Relaxed crystal structures

Zr4SnS8 (R-3m), relaxed in r2SCAN:
{"group": "R-3m", "cell": {"a": 7.28, "c": 20.547}, "sites": [["Zr", "3a", 0, 0, 0], ["Zr", "9e", 0.5, 0, 0], ["Sn", "3b", 0, 0, 0.5], ["S", "6c", 0, 0, 0.2621], ["S", "18h", 0.1669, 0.8331, 0.0744]]}

AlZr4S8 (R-3m), relaxed in r2SCAN:
{"group": "R-3m", "cell": {"a": 7.169, "c": 18.439}, "sites": [["Zr", "3a", 0, 0, 0], ["Zr", "9e", 0.5, 0, 0], ["Al", "3b", 0, 0, 0.5], ["S", "6c", 0, 0, 0.253], ["S", "18h", 0.172, 0.828, 0.0857]]}

AlTa4S8 (P63/mmc), relaxed in r2SCAN:
{"group": "P6_3/mmc", "cell": {"a": 6.657, "c": 12.105}, "sites": [["Al", "2a", 0, 0, 0], ["Ta", "2b", 0, 0, 0.25], ["Ta", "6h", 0.4942, -0.0116, 0.25], ["S", "4f", "1/3", "2/3", 0.1195], ["S", "12k", 0.8325, 0.665, 0.1208]]}

Ta4SiS8 (P63/mmc), relaxed in r2SCAN:
{"group": "P6_3/mmc", "cell": {"a": 6.635, "c": 12.349}, "sites": [["Si", "2a", 0, 0, 0], ["Ta", "2b", 0, 0, 0.25], ["Ta", "6h", 0.4942, -0.0116, 0.25], ["S", "4f", "1/3", "2/3", 0.1219], ["S", "12k", 0.8339, 0.6678, 0.1226]]}

ZnTa4S8 (P63/mmc), relaxed in r2SCAN:
{"group": "P6_3/mmc", "cell": {"a": 6.697, "c": 12.378}, "sites": [["Zn", "2a", 0, 0, 0], ["Ta", "2b", 0, 0, 0.25], ["Ta", "6h", 0.4923, -0.0154, 0.25], ["S", "4f", "1/3", "2/3", 0.1209], ["S", "12k", 0.8306, 0.6612, 0.1261]]}

ZnNb4S8 (P63/mmc), relaxed in r2SCAN:
{"group": "P6_3/mmc", "cell": {"a": 6.73, "c": 12.344}, "sites": [["Zn", "2a", 0, 0, 0], ["Nb", "2b", 0, 0, 0.25], ["Nb", "6h", 0.4926, -0.0148, 0.25], ["S", "4f", "1/3", "2/3", 0.1209], ["S", "12k", 0.8311, 0.6622, 0.1253]]}

ZnNb4S8 (F-43m), relaxed in r2SCAN:
{"group": "F-43m", "cell": {"a": 10.034}, "sites": [["Zn", "4a", 0, 0, 0], ["Nb", "16e", 0.607, 0.607, 0.607], ["S", "16e", 0.3688, 0.3688, 0.3688], ["S", "16e", 0.8662, 0.8662, 0.8662]]}

ZnNb4S8 (P63mc), relaxed in r2SCAN:
{"group": "P6_3mc", "cell": {"a": 6.737, "c": 13.386}, "sites": [["Zn", "2b", "1/3", "2/3", 0.545], ["Nb", "2a", 0, 0, 0.2619], ["Nb", "6c", 0.5037, 0.4963, 0.2655], ["S", "2b", "1/3", "2/3", 0.3785], ["S", "2b", "1/3", "2/3", 0.1548], ["S", "6c", 0.8327, 0.1673, 0.1453], ["S", "6c", 0.8355, 0.1645, 0.3789]]}
